Relaxed crystal structures

Na3InSb2 (Ibam), relaxed in r2SCAN+rVV10:
{"group": "Ibam", "cell": {"a": 15.294, "b": 6.539, "c": 7.057}, "sites": [["Na", "8j", 0.3228, 0.241, 0], ["Na", "4b", 0.5, 0, 0.25], ["In", "4a", 0, 0, 0.25], ["Sb", "8j", 0.1174, 0.2237, 0]]}

K3InSb2 (P21/c), relaxed in r2SCAN+rVV10:
{"group": "P2_1/c", "cell": {"a": 10.984, "b": 8.498, "c": 17.846, "beta": 91.58}, "sites": [["K", "4e", 0.0783, -0.0069, 0.3936], ["K", "4e", 0.1207, 0.1694, 0.0436], ["K", "4e", 0.1628, 0.4987, 0.368], ["K", "4e", 0.3301, 0.0134, 0.651], ["K", "4e", 0.3742, 0.1676, 0.2905], ["K", "4e", 0.4271, 0.5178, 0.6074], ["In", "4e", 0.1368, 0.6559, 0.7116], ["In", "4e", 0.3718, 0.6377, 0.9617], ["Sb", "4e", 0.0824, 0.1986, 0.2274], ["Sb", "4e", 0.1587, 0.7379, 0.5485], ["Sb", "4e", 0.3886, 0.2045, 0.4777], ["Sb", "4e", 0.3612, 0.7305, 0.8012]]}

Rb2KInSb2 (Ibam), relaxed in r2SCAN:
{"group": "Ibam", "cell": {"a": 16.164, "b": 8.142, "c": 7.559}, "sites": [["Rb", "8j", 0.3273, 0.2733, 0], ["K", "4b", 0.5, 0, 0.25], ["In", "4a", 0, 0, 0.25], ["Sb", "8j", 0.0975, 0.1963, 0]]}

Cs3In2Sb3 (Cmcm), relaxed in r2SCAN:
{"group": "Cmcm", "cell": {"a": 4.916, "b": 15.73, "c": 16.954}, "sites": [["Cs", "8f", 0, 0.4398, 0.11], ["Cs", "4c", 0, 0.1357, 0.25], ["In", "8f", 0, 0.7401, 0.0941], ["Sb", "8f", 0, 0.147, 0.0428], ["Sb", "4c", 0, 0.8222, 0.25]]}

CsInSb (C2/m), relaxed in r2SCAN+rVV10:
{"group": "C2/m", "cell": {"a": 12.305, "b": 4.667, "c": 9.224, "beta": 122.09}, "sites": [["Cs", "4i", 0.0683, 0, 0.3566], ["In", "4i", 0.3635, 0, 0.9588], ["Sb", "4i", 0.2947, 0, 0.2214]]}

In3AlSb2As2 (C2), relaxed in r2SCAN+rVV10:
{"group": "C2", "cell": {"a": 13.78, "b": 6.204, "c": 6.204, "beta": 116.35}, "sites": [["Al", "2a", 0, 0.225, 0], ["In", "2b", 0, 0.7737, 0.5], ["In", "4c", 0.7499, 0.7533, 0.7725], ["As", "4c", 0.8801, 0.012, 0.1183], ["Sb", "4c", 0.8796, 0.4888, 0.6414]]}

InGa3Sb2As2 (C2), relaxed in r2SCAN+rVV10:
{"group": "C2", "cell": {"a": 13.37, "b": 5.983, "c": 5.993, "beta": 117}, "sites": [["In", "2a", 0, 0.226, 0], ["Ga", "2b", 0, 0.775, 0.5], ["Ga", "4c", 0.7501, 0.7498, 0.7742], ["As", "4c", 0.8701, 0.9898, 0.1325], ["Sb", "4c", 0.8708, 0.5135, 0.6094]]}

In3AlSb2As2 (Pm), relaxed in r2SCAN+rVV10:
{"group": "Pm", "cell": {"a": 8.8, "b": 4.369, "c": 6.166, "beta": 89.83}, "sites": [["Al", "1a", 0, 0, 0.01], ["In", "1b", 0.2179, 0.5, 0.5115], ["In", "1a", 0.4734, 0, 0.978], ["In", "1b", 0.7591, 0.5, 0.4768], ["As", "1b", -0.0018, 0.5, 0.218], ["As", "1a", 0.2164, 0, 0.7564], ["Sb", "1b", 0.4817, 0.5, 0.2561], ["Sb", "1a", 0.7546, 0, 0.7569]]}

In3AlSb2As2 (P2221), relaxed in r2SCAN+rVV10:
{"group": "P222_1", "cell": {"a": 6.208, "b": 6.196, "c": 12.365}, "sites": [["Al", "2a", 0.0263, 0, 0], ["In", "2b", 0.4767, 0.5, 0], ["In", "2c", 0, 0.4722, 0.25], ["In", "2d", 0.5, 0.0169, 0.25], ["As", "4e", 0.2425, 0.237, 0.12], ["Sb", "4e", 0.7618, 0.7563, 0.1201]]}
